Relaxed surfaces of NiTeO4 (P21/c)

Miller indices refer to the conventional cell with roughly a = 5.5 Å, b = 4.7 Å, c = 5.6 Å, beta = 113.3°. A slab's termination, or an adsorbate's site, needn't be the most stable one. Unless it was free, the lattice is the bulk crystal's, which may come from another functional.

A (11-1) slab with Ni4O4 beyond the crystal's formula (16 Ni, 52 O and 12 Te atoms), relaxed in r2SCAN+rVV10:
80
Lattice="7.2347 0 0 2.0471 10.9859 0 0 0 27.344" pbc="T T F"
O 6.298 0.989 8.462
O 3.704 6.482 8.462
Ni 2.826 4.799 8.651
Ni 7.467 10.292 8.651
O 2.504 2.763 9.095
O 7.144 8.256 9.095
O 1.039 5.459 9.198
O 5.68 10.952 9.198
O 1.207 0.485 10.191
O 5.848 5.978 10.191
Te 6.632 1.292 10.281
Te 3.002 1.384 10.319
O 7.046 3.128 10.252
Te 4.038 6.785 10.281
Te 7.643 6.877 10.319
O 4.452 8.621 10.252
O 3.521 4.902 10.489
O 8.162 10.395 10.489
O 4.822 2.093 10.587
Ni 1.549 3.954 10.573
Ni 5.333 4.043 10.588
O 2.229 7.586 10.587
Ni 6.189 9.447 10.573
Ni 2.739 9.536 10.588
O 2.304 2.513 11.669
O 8.083 5.453 11.716
O 6.945 8.006 11.669
O 5.489 10.946 11.716
O 6.801 1.314 12.306
O 4.207 6.807 12.306
O 5.325 4.143 12.505
O 2.731 9.636 12.505
O 2.877 4.681 13.474
O 7.518 10.174 13.474
O 4.154 1.768 13.666
Ni 2.357 2.706 13.672
Ni 5.974 2.706 13.672
O 7.795 3.644 13.678
Te 1.06 5.453 13.672
Te 4.677 5.453 13.672
O 1.56 7.261 13.666
Ni 3.38 8.199 13.672
Ni 6.998 8.199 13.672
O 5.201 9.137 13.678
Te 2.083 10.946 13.672
Te 5.701 10.946 13.672
O 1.837 0.731 13.87
O 6.478 6.224 13.87
O 6.623 1.269 14.839
O 4.029 6.762 14.839
O 5.147 4.098 15.038
O 2.553 9.591 15.038
O 1.272 5.452 15.628
O 5.913 10.945 15.628
O 2.41 2.899 15.675
O 7.051 8.392 15.675
Ni 6.616 1.37 16.756
Ni 3.165 1.458 16.771
O 7.126 3.32 16.757
Ni 4.022 6.862 16.756
Ni 7.806 6.951 16.771
O 4.532 8.813 16.757
O 1.193 0.511 16.855
O 5.834 6.004 16.855
Te 1.711 4.028 17.025
Te 6.352 9.521 17.025
O 4.903 2.285 17.092
Te 5.316 4.12 17.063
O 2.309 7.778 17.092
Te 2.722 9.613 17.063
O 3.506 4.928 17.153
O 8.147 10.42 17.153
O 1.081 5.446 18.146
O 5.722 10.939 18.146
O 2.21 2.649 18.249
O 6.851 8.142 18.249
Ni 1.888 0.613 18.693
Ni 6.529 6.106 18.693
O 5.651 4.423 18.882
O 3.057 9.916 18.882

A (11-1) slab with Te4O4 beyond the crystal's formula (12 Ni, 52 O and 16 Te atoms), relaxed in r2SCAN+rVV10:
80
Lattice="7.2347 0 0 2.0471 10.9859 0 0 0 26.5156" pbc="T T F"
O 6.589 1.41 7.039
O 7.56 9.909 8.064
O 1.863 0.833 8.188
Te 5.993 2.679 8.223
Ni 7.232 0.006 8.308
O 4.206 1.731 8.296
Te 2.344 2.659 8.294
O 1.64 7.372 8.264
Te 7.077 8.092 8.294
Te 3.441 8.195 8.37
O 7.808 3.388 8.537
Ni 5.755 10.896 8.527
O 5.274 9.05 8.604
O 2.767 9.549 9.482
O 6.457 1.323 9.638
O 4.002 6.803 9.582
O 2.511 2.715 10.276
O 7.115 8.138 10.263
O 8.201 5.494 10.401
O 3.599 0.05 10.463
O 1.181 0.581 11.483
O 5.833 6.017 11.511
Te 4.035 6.823 11.545
Te 6.6 1.342 11.587
Te 2.99 1.361 11.648
O 7.058 3.171 11.574
Ni 1.674 4.088 11.604
O 3.536 5.002 11.572
Te 7.677 6.783 11.584
O 4.523 8.638 11.581
Ni 2.731 9.586 11.577
Ni 6.333 9.557 11.585
O 8.158 10.517 11.608
O 4.796 2.155 11.732
O 2.235 7.611 11.662
Ni 5.303 4.11 11.833
O 2.364 2.645 12.85
O 7.056 8.118 12.75
O 5.566 10.948 12.946
O 8.187 5.47 12.975
O 4.119 6.821 13.535
O 6.739 1.343 13.564
O 2.706 9.646 13.66
O 5.249 4.173 13.76
Ni 7.003 8.181 14.677
O 2.835 4.68 14.849
O 7.509 10.136 14.779
O 4.147 1.774 14.901
Ni 2.339 2.704 14.933
Ni 5.972 2.734 14.924
O 7.782 3.653 14.928
Te 4.628 5.508 14.926
O 1.534 7.289 14.938
Ni 3.396 8.203 14.905
O 5.247 9.12 14.935
Te 2.08 10.93 14.861
Te 5.705 10.949 14.922
O 1.842 0.724 15.026
Te 1.035 5.467 14.965
O 6.473 6.274 14.998
O 6.66 1.256 16.047
O 4.104 6.798 16.108
O 5.191 4.153 16.247
O 2.56 9.576 16.233
O 1.067 5.487 16.928
O 5.847 10.967 16.871
O 2.303 2.741 17.027
O 7.031 3.241 17.907
Ni 6.549 1.394 17.983
O 4.497 8.902 17.973
Te 1.63 4.096 18.14
Ni 3.026 1.299 18.202
Te 5.228 4.199 18.216
O 3.43 4.92 18.244
Te 2.726 9.631 18.215
O 8.098 10.56 18.212
O 1.16 0.471 18.322
Te 6.311 9.611 18.287
O 4.744 2.381 18.445
O 5.716 10.881 19.471

A (11-1) slab with Te4O8 beyond the crystal's formula (12 Ni, 56 O and 16 Te atoms), relaxed in r2SCAN+rVV10:
84
Lattice="7.2347 0 0 2.0471 10.9859 0 0 0 27.344" pbc="T T F"
Te 4.335 2.151 8.282
Te 1.741 7.645 8.282
O 3.887 0.193 8.466
O 2.631 2.744 8.45
O 1.293 5.686 8.465
O 7.272 8.237 8.451
O 6.711 1.255 9.122
O 4.117 6.748 9.122
O 5.234 4.025 9.199
O 2.64 9.518 9.199
O 7.847 3.593 10.293
Te 1.114 5.373 10.341
O 5.253 9.086 10.293
Te 5.755 10.866 10.341
O 1.935 0.694 10.408
O 4.266 1.811 10.355
Te 4.697 5.476 10.36
O 6.576 6.186 10.408
O 1.672 7.304 10.355
Te 2.103 10.969 10.361
Ni 2.351 2.689 10.463
Ni 6.143 2.689 10.508
O 2.91 4.629 10.51
Ni 3.549 8.182 10.508
Ni 6.991 8.181 10.463
O 7.551 10.122 10.51
O 6.815 1.243 11.688
O 5.341 4.128 11.706
O 4.221 6.736 11.688
O 2.747 9.621 11.706
O 1.144 5.431 12.327
O 5.785 10.924 12.327
O 2.273 2.725 12.476
O 6.914 8.218 12.476
O 4.839 2.261 13.557
O 7.161 3.289 13.622
O 2.245 7.753 13.557
O 4.567 8.782 13.623
Ni 3.023 1.313 13.672
Ni 6.641 1.313 13.672
Te 1.727 4.059 13.672
Te 5.344 4.059 13.672
O 3.527 4.83 13.721
Ni 4.047 6.806 13.672
Ni 7.664 6.806 13.672
Te 2.75 9.552 13.672
Te 6.367 9.552 13.672
O 8.168 10.323 13.722
O 1.208 0.365 13.787
O 5.849 5.858 13.787
O 1.18 5.394 14.868
O 5.821 10.887 14.868
O 2.309 2.688 15.017
O 6.95 8.181 15.017
O 5.347 3.991 15.638
O 2.753 9.484 15.638
O 6.467 1.383 15.656
O 3.873 6.876 15.656
O 7.778 3.49 16.833
Ni 4.545 5.43 16.836
O 5.184 8.983 16.834
Ni 9.186 10.923 16.836
O 4.112 1.932 16.936
Ni 1.103 5.43 16.881
O 1.518 7.425 16.936
Ni 5.743 10.923 16.881
O 1.781 0.815 16.989
Te 5.991 2.643 16.983
Te 2.339 2.745 17.003
O 6.422 6.308 16.989
Te 3.397 8.136 16.984
Te 6.98 8.238 17.003
O 2.841 4.525 17.051
O 7.481 10.018 17.051
O 5.454 4.093 18.145
O 2.86 9.586 18.145
O 6.571 1.371 18.222
O 3.977 6.863 18.222
O 2.16 2.433 18.878
O 8.057 5.375 18.893
O 6.801 7.925 18.879
O 5.463 10.868 18.894
Te 1.712 0.474 19.062
Te 6.353 5.967 19.062

A (11-1) slab with Te6O12 beyond the crystal's formula (12 Ni, 60 O and 18 Te atoms), relaxed in r2SCAN+rVV10:
90
Lattice="7.2347 0 0 2.0471 10.9859 0 0 0 27.344" pbc="T T F"
O 0.555 1.183 6.455
O 5.076 2.059 6.95
Te 3.271 1.389 7.196
Te 6.936 2.383 7.485
O 2.43 2.569 8.32
Te 1.705 7.581 8.26
O 1.202 5.65 8.443
O 7.252 8.224 8.42
O 5.733 10.956 8.401
O 6.674 1.303 9.096
O 4.115 6.81 9.106
O 5.262 4.132 9.213
O 2.646 9.58 9.173
O 7.792 3.565 10.268
Te 1.068 5.354 10.347
Te 4.685 5.496 10.323
O 1.671 7.297 10.299
O 1.875 0.708 10.407
O 4.165 1.772 10.434
Ni 2.385 2.687 10.392
O 2.871 4.637 10.405
Ni 6.984 8.215 10.443
O 5.255 9.152 10.362
O 7.549 10.164 10.371
Te 2.117 10.929 10.401
Te 5.754 10.949 10.365
Ni 5.942 2.707 10.479
O 6.576 6.234 10.484
Ni 3.559 8.197 10.475
O 6.734 1.234 11.627
O 5.265 4.127 11.72
O 4.168 6.734 11.668
O 2.697 9.58 11.704
O 1.167 5.434 12.319
O 5.807 10.914 12.354
O 2.295 2.747 12.459
O 6.948 8.246 12.454
O 4.844 2.249 13.59
O 7.162 3.282 13.566
O 2.245 7.749 13.616
O 4.559 8.771 13.6
O 1.206 0.364 13.72
Ni 3.037 1.314 13.67
Ni 6.637 1.317 13.668
Te 1.726 4.056 13.668
Te 5.343 4.056 13.668
O 5.842 5.863 13.746
Ni 4.049 6.795 13.668
Ni 7.649 6.798 13.667
Te 2.749 9.549 13.668
Te 6.367 9.549 13.668
O 8.174 10.328 13.737
O 3.524 4.83 13.77
O 1.156 5.365 14.877
O 5.785 10.853 14.882
O 2.285 2.678 15.017
O 6.926 8.184 14.982
O 5.421 3.985 15.617
O 2.801 9.519 15.633
O 6.518 1.378 15.668
O 3.952 6.878 15.709
O 4.11 1.879 16.853
O 7.815 3.475 16.931
Ni 1.067 5.426 16.944
Ni 4.745 5.405 16.857
O 6.521 6.34 16.903
O 1.577 7.404 16.929
Te 3.381 8.169 16.936
Ni 5.75 10.883 16.893
Ni 9.174 10.901 16.862
O 1.781 0.816 17.038
Te 6.001 2.616 17.013
Te 2.383 2.758 16.989
Te 6.979 8.149 16.972
O 5.184 8.934 16.965
O 7.478 9.946 16.974
O 2.894 4.547 17.068
O 5.425 3.981 18.123
O 6.571 1.302 18.23
O 4.012 6.809 18.241
O 2.852 9.518 18.163
O 2.249 2.462 18.893
O 7 8.142 18.936
O 5.481 10.875 18.917
O 8.257 5.544 19.016
Te 1.746 0.532 19.077
Te 3.75 5.73 19.851
Te 7.414 6.723 20.141
O 5.61 6.052 20.386
O 2.897 6.929 20.882

A (11-1) slab (16 Ni, 64 O and 16 Te atoms), relaxed in r2SCAN+rVV10:
96
Lattice="7.2347 0 0 2.0471 10.9859 0 0 0 26.6741" pbc="T T F"
O 5.449 4.142 7.068
O 2.855 9.635 7.068
O 6.527 1.456 7.181
O 3.934 6.948 7.181
O 4.069 1.923 8.227
O 1.475 7.416 8.228
O 7.432 10.047 8.25
Te 5.908 2.817 8.259
O 2.791 4.554 8.25
Ni 4.629 5.471 8.311
Te 3.314 8.31 8.259
Ni 9.27 10.964 8.311
O 1.797 0.936 8.37
O 6.438 6.429 8.37
O 7.781 3.556 8.544
O 5.187 9.049 8.544
Ni 3.592 0.011 8.556
Te 2.326 2.746 8.552
Ni 8.233 5.504 8.556
Te 6.967 8.239 8.552
O 5.27 3.99 9.626
O 2.676 9.483 9.626
O 6.442 1.362 9.685
O 3.848 6.855 9.685
O 2.492 2.756 10.444
O 7.133 8.249 10.444
O 3.605 0.076 10.525
O 8.245 5.569 10.525
O 1.19 0.581 11.537
O 5.831 6.073 11.537
Te 6.599 1.353 11.602
Ni 5.306 4.092 11.637
Te 4.005 6.846 11.602
Ni 2.712 9.585 11.637
O 7.105 3.158 11.669
O 3.509 5.041 11.711
O 4.511 8.651 11.669
O 8.15 10.534 11.711
Te 2.995 1.333 11.789
Ni 1.682 4.099 11.76
Te 7.636 6.826 11.789
Ni 6.323 9.592 11.76
O 4.791 2.126 11.853
O 2.197 7.619 11.853
O 2.362 2.632 12.964
O 7.003 8.125 12.964
O 8.121 5.443 13.054
O 5.527 10.936 13.054
O 6.778 1.363 13.62
O 4.184 6.856 13.62
O 5.302 4.174 13.71
O 2.708 9.667 13.71
O 2.873 4.68 14.821
O 7.514 10.173 14.821
Ni 5.983 2.706 14.914
Te 4.669 5.473 14.885
Ni 3.389 8.199 14.914
Te 2.075 10.966 14.885
O 4.156 1.765 14.963
Ni 2.358 2.714 15.038
O 7.794 3.648 15.005
O 1.562 7.258 14.963
Ni 6.999 8.207 15.038
O 5.201 9.14 15.005
O 1.834 0.732 15.137
Te 1.066 5.452 15.072
O 6.475 6.225 15.137
Te 5.706 10.945 15.072
O 6.654 1.236 16.149
O 4.06 6.729 16.149
O 5.172 4.049 16.23
O 2.578 9.542 16.23
O 2.395 2.815 17.049
O 1.223 5.444 16.989
O 7.036 8.308 17.049
O 5.864 10.937 16.989
Ni 6.666 1.302 18.118
O 7.118 3.25 18.13
Te 5.338 4.06 18.123
Ni 4.073 6.795 18.118
O 4.524 8.743 18.13
Te 2.745 9.553 18.123
O 1.226 0.377 18.304
O 5.867 5.87 18.304
Ni 3.035 1.335 18.363
O 4.873 2.252 18.424
Te 1.756 3.989 18.415
O 3.595 4.883 18.447
Ni 7.676 6.828 18.363
O 2.28 7.744 18.424
Te 6.397 9.482 18.415
O 8.236 10.376 18.447
O 1.137 5.35 19.493
O 5.778 10.843 19.493
O 2.216 2.664 19.606
O 6.856 8.157 19.606

A (11-1) slab with Te8O16 beyond the crystal's formula (12 Ni, 64 O and 20 Te atoms), relaxed in r2SCAN+rVV10:
96
Lattice="7.2347 0 0 2.0471 10.9859 0 0 0 27.344" pbc="T T F"
O 0.536 1.161 6.445
O 5.177 6.654 6.446
O 5.049 2.021 6.972
O 2.455 7.512 6.972
Te 3.222 1.403 7.189
Te 7.862 6.896 7.189
Te 6.916 2.379 7.457
Te 4.322 7.872 7.456
O 2.375 2.58 8.313
O 7.017 8.073 8.313
O 8.209 5.448 8.382
O 5.616 10.941 8.382
O 6.716 1.376 9.107
O 4.123 6.87 9.107
O 5.27 4.179 9.191
O 2.677 9.672 9.191
O 7.8 3.646 10.346
O 2.878 4.687 10.268
O 5.207 9.139 10.346
O 7.519 10.18 10.268
O 4.161 1.771 10.368
Ni 2.376 2.721 10.389
Te 1.079 5.453 10.365
Te 4.703 5.451 10.392
O 1.568 7.264 10.368
Ni 7.017 8.214 10.389
Te 2.11 10.944 10.392
Te 5.72 10.945 10.365
O 1.87 0.751 10.511
Ni 5.954 2.711 10.46
O 6.511 6.244 10.511
Ni 3.36 8.204 10.46
O 6.681 1.23 11.624
O 4.087 6.722 11.624
O 5.199 4.079 11.722
O 2.605 9.572 11.722
O 2.334 2.78 12.449
O 1.203 5.435 12.351
O 6.975 8.273 12.449
O 5.844 10.928 12.351
O 7.152 3.28 13.536
O 4.558 8.773 13.536
O 1.202 0.372 13.68
Ni 3.023 1.313 13.672
Ni 6.641 1.313 13.672
O 4.845 2.254 13.664
Te 1.727 4.059 13.672
Te 5.344 4.059 13.672
O 5.843 5.865 13.68
Ni 4.047 6.806 13.672
Ni 7.664 6.806 13.672
O 2.251 7.747 13.664
Te 2.75 9.552 13.672
Te 6.367 9.552 13.672
O 3.536 4.839 13.808
O 8.177 10.332 13.808
O 1.119 5.339 14.895
O 5.76 10.832 14.895
O 2.25 2.683 14.993
O 6.891 8.176 14.993
O 5.489 4.04 15.622
O 2.895 9.533 15.622
O 6.601 1.396 15.72
O 4.007 6.889 15.72
O 4.177 1.875 16.833
O 1.583 7.368 16.833
Ni 4.734 5.408 16.884
Ni 2.14 10.901 16.884
O 1.886 0.855 16.976
Te 2.374 2.666 16.979
Te 5.985 2.668 16.952
O 2.887 4.473 16.998
Ni 1.077 5.398 16.955
O 6.526 6.348 16.976
Te 3.391 8.161 16.952
Te 7.015 8.159 16.979
O 7.528 9.966 16.998
Ni 5.718 10.891 16.955
O 7.81 3.432 17.076
O 5.216 8.925 17.076
O 6.565 1.249 18.237
O 5.417 3.94 18.153
O 3.971 6.742 18.237
O 2.824 9.433 18.153
O 3.672 0.046 19.031
O 2.478 2.67 18.962
O 1.077 5.538 19.031
O 7.12 8.164 18.962
Te 6.365 0.247 19.887
Te 3.772 5.74 19.888
Te 2.825 1.223 20.155
Te 7.466 6.716 20.155
O 0.998 0.605 20.372
O 5.64 6.1 20.372
O 5.511 1.465 20.899
O 2.917 6.958 20.898

A (11-1) slab with Te4O6 beyond the crystal's formula (12 Ni, 54 O and 16 Te atoms), relaxed in r2SCAN+rVV10:
82
Lattice="7.2347 0 0 2.0471 10.9859 0 0 0 24.3593" pbc="T T F"
O 1.056 0.357 6.789
O 5.068 2.628 6.833
O 1.77 8.086 6.915
O 4.255 8.716 7.142
Te 2.034 3.896 7.231
Te 5.677 4.318 7.274
O 3.817 5.042 7.28
Ni 6.622 1.43 7.389
O 7.419 3.21 7.43
Te 2.619 9.666 7.372
Te 6.192 9.652 7.362
O 8.09 10.508 7.507
Ni 2.938 6.74 7.688
O 1.458 5.433 8.176
O 6.701 8.195 8.523
O 5.536 10.854 8.543
O 2.567 2.685 8.579
O 5.449 4.122 9.229
O 2.785 9.626 9.292
O 6.509 1.427 9.358
O 3.874 6.958 9.376
Ni 1.071 5.491 10.449
O 1.527 7.466 10.378
Te 6.933 8.222 10.447
O 1.814 0.949 10.539
Te 2.381 2.73 10.502
O 7.804 3.535 10.527
O 6.477 6.402 10.477
O 7.438 10.023 10.508
Ni 5.646 10.978 10.538
O 4.18 1.956 10.553
Te 5.982 2.759 10.565
O 2.852 4.552 10.561
Ni 4.649 5.485 10.56
Te 3.334 8.238 10.646
Ni 9.255 10.984 10.591
O 5.128 8.996 10.699
O 5.404 4.068 11.767
O 2.707 9.53 11.831
O 6.522 1.386 11.866
O 3.871 6.859 11.907
O 2.401 2.708 12.491
O 8.263 5.55 12.526
O 7.099 8.221 12.45
O 3.519 0.026 12.59
O 5.842 6.084 13.658
Te 7.636 6.842 13.711
O 1.119 0.559 13.829
Te 2.941 1.335 13.792
O 4.743 2.138 13.804
O 7.109 3.145 13.818
Ni 1.715 4.095 13.766
Ni 5.324 4.102 13.82
O 3.532 5.057 13.849
Ni 6.321 9.595 13.797
O 8.118 10.528 13.796
Te 6.541 1.364 13.855
Te 4.037 6.858 13.91
O 4.493 8.677 13.88
Ni 2.665 9.589 13.908
O 2.209 7.614 13.979
O 2.414 2.667 14.999
O 7.096 8.122 14.981
O 8.185 5.454 15.065
O 5.52 10.958 15.128
O 6.355 1.409 15.778
O 5.434 4.225 15.814
O 4.27 6.885 15.834
O 2.277 9.647 16.181
Ni 8.032 8.341 16.669
O 2.881 4.571 16.85
O 1.503 0.884 16.926
Ni 2.301 2.663 16.968
Te 1.116 5.414 16.985
Te 4.778 5.428 16.995
Te 6.888 0.198 17.127
O 7.152 10.038 17.076
Te 5.292 10.762 17.082
O 6.716 6.363 17.215
O 1.965 6.995 17.441
O 3.855 1.465 17.525
O 7.867 3.738 17.568

A (11-1) slab with Te6O10 beyond the crystal's formula (10 Ni, 50 O and 16 Te atoms), relaxed in r2SCAN+rVV10:
76
Lattice="7.2347 0 0 2.0471 10.9859 0 0 0 24.3593" pbc="T T F"
O 4.831 2.419 6.879
O 4.855 9.344 6.933
O 0.894 0.319 6.986
O 7.638 10.476 6.956
Te 5.44 4.157 7.171
Te 2.925 9.509 7.222
Ni 6.451 1.349 7.282
O 7.217 3.115 7.269
Te 1.828 4.096 7.337
O 3.652 4.891 7.479
Te 6.205 10.179 8.06
O 1.043 5.353 8.429
O 2.313 2.653 8.577
O 6.795 8.425 8.566
O 5.451 4.058 9.173
O 2.9 9.616 9.173
O 6.476 1.33 9.294
O 3.924 7.026 9.309
Ni 1.023 5.469 10.425
Ni 4.616 5.482 10.424
O 1.52 7.474 10.384
O 4.151 1.907 10.469
Te 2.349 2.722 10.482
Te 5.97 2.709 10.479
O 2.818 4.539 10.544
O 6.446 6.426 10.477
Te 6.958 8.214 10.518
O 7.444 10.065 10.507
O 1.846 0.897 10.577
O 7.767 3.477 10.614
Te 3.35 8.213 10.575
Ni 2.064 10.975 10.565
O 5.162 9.045 10.703
Ni 3.606 0.017 10.825
O 5.334 4.049 11.633
O 6.472 1.375 11.848
O 2.735 9.505 11.769
O 3.871 6.832 11.874
O 2.449 2.717 12.508
O 7.098 8.245 12.482
O 8.234 5.573 12.587
O 3.587 0.043 12.724
Ni 5.316 4.074 13.532
O 1.155 0.615 13.744
O 5.807 6.033 13.653
O 7.075 3.195 13.779
Ni 1.67 4.103 13.792
O 3.525 5.013 13.849
Te 4.011 6.863 13.838
Te 7.619 6.865 13.781
O 8.15 10.538 13.813
Te 2.952 1.382 13.878
Te 6.573 1.369 13.874
O 4.771 2.184 13.888
O 4.523 8.652 13.879
Ni 2.711 9.609 13.931
Ni 6.352 9.595 13.933
O 2.214 7.603 13.973
O 7.045 8.052 15.047
O 2.446 2.762 15.062
O 3.472 0.034 15.184
O 8.069 5.462 15.183
O 6.608 1.438 15.78
O 4.174 6.652 15.79
O 2.69 9.724 15.927
Te 4.764 4.898 16.296
O 7.315 10.187 16.879
Te 9.14 10.981 17.019
O 1.705 0.977 17.087
Ni 2.471 2.743 17.074
Te 8.043 5.569 17.134
Te 5.527 10.921 17.186
O 0.793 3.774 17.371
O 3.331 4.601 17.401
O 6.114 5.734 17.423
O 4.09 1.672 17.478
